Relaxed structures: R-3m RbLuO2(0001) on P63/mmc WSe2(0001)

2 cells of RbLuO2(0001) on 2 of WSe2(0001), with [11-20] along [11-20]; the film is strained by −2.0% and −2.0% in the plane and +0.9% along its normal. The learned potential PET-MAD placed the film on the substrate, for up to three pairs of terminations. DFT then relaxed up to 6 Å on each side of the interface, with the rest of the substrate held and the rest of the film rigid, and the same atoms of each slab alone.

The interface (6 Lu, 12 O, 6 Rb, 16 Se and 8 W atoms), relaxed in r2SCAN+rVV10:
48
Lattice="3.2993 0 0 0 5.7146 0 0 0 60.48" pbc="T T F"
Se 1.656 0.946 7.604
Se 0.006 3.803 7.604
W 0.004 1.898 9.267
W 1.653 4.755 9.267
Se 1.653 0.945 10.928
Se 0.004 3.803 10.928
Se 0 1.905 14.244
Se 1.65 4.762 14.244
W 1.65 0.952 15.91
W 0 3.81 15.91
Se 0 1.905 17.576
Se 1.65 4.762 17.576
Se 1.65 0.952 20.785
Se 0 3.81 20.785
W 0 1.905 22.452
W 1.65 4.762 22.452
Se 1.65 0.952 24.118
Se 0 3.81 24.118
Se 1.662 2.847 27.383
Se 0.012 5.704 27.376
W 0.012 1.886 29.045
W 1.662 4.76 29.046
Se 1.661 2.85 30.703
Se 0.012 5.7 30.718
Rb 0.014 2.01 33.867
O 1.659 3.024 35.741
O 0.009 0.269 35.824
Lu 0.008 4.046 36.814
Lu 1.658 1.167 36.938
O 0.008 2.154 38.044
O 1.658 4.955 38.001
Rb 0.007 0.22 40.123
Rb 1.657 3.077 40.123
O 1.656 1.171 42.239
O 0.006 4.029 42.239
Lu 0.006 2.125 43.375
Lu 1.656 4.982 43.375
O 0.006 0.219 44.51
O 1.655 3.077 44.51
Rb 1.657 1.172 46.625
Rb 0.007 4.029 46.625
O 0.004 2.105 48.682
O 1.654 5.008 48.714
Lu 1.654 3.091 49.828
Lu 0.004 0.209 49.928
O 1.654 1.225 51.029
O 0.004 3.988 50.959
Rb 0.005 2.215 52.923

The strained slab of R-3m RbLuO2(0001) alone (6 Lu, 12 O and 6 Rb atoms), relaxed in r2SCAN+rVV10:
24
Lattice="3.2993 0 0 0 5.7146 0 0 0 33.6" pbc="T T F"
Rb 0.02 2.006 7.34
O 1.671 3.012 9.14
O 0.021 0.26 9.228
Lu 0.021 4.038 10.24
Lu 1.671 1.154 10.364
O 1.671 4.943 11.414
O 0.021 2.147 11.457
Rb 0.02 0.214 13.55
Rb 1.67 3.071 13.55
O 1.669 1.165 15.667
O 0.019 4.023 15.667
Lu 0.019 2.119 16.802
Lu 1.669 4.976 16.802
O 0.019 0.213 17.937
O 1.669 3.071 17.937
Rb 1.67 1.166 20.052
Rb 0.02 4.023 20.052
O 0.018 2.099 22.109
O 1.668 5.002 22.141
Lu 1.668 3.085 23.255
Lu 0.018 0.203 23.355
O 0.018 3.982 24.387
O 1.668 1.219 24.456
Rb 0.018 2.208 26.35
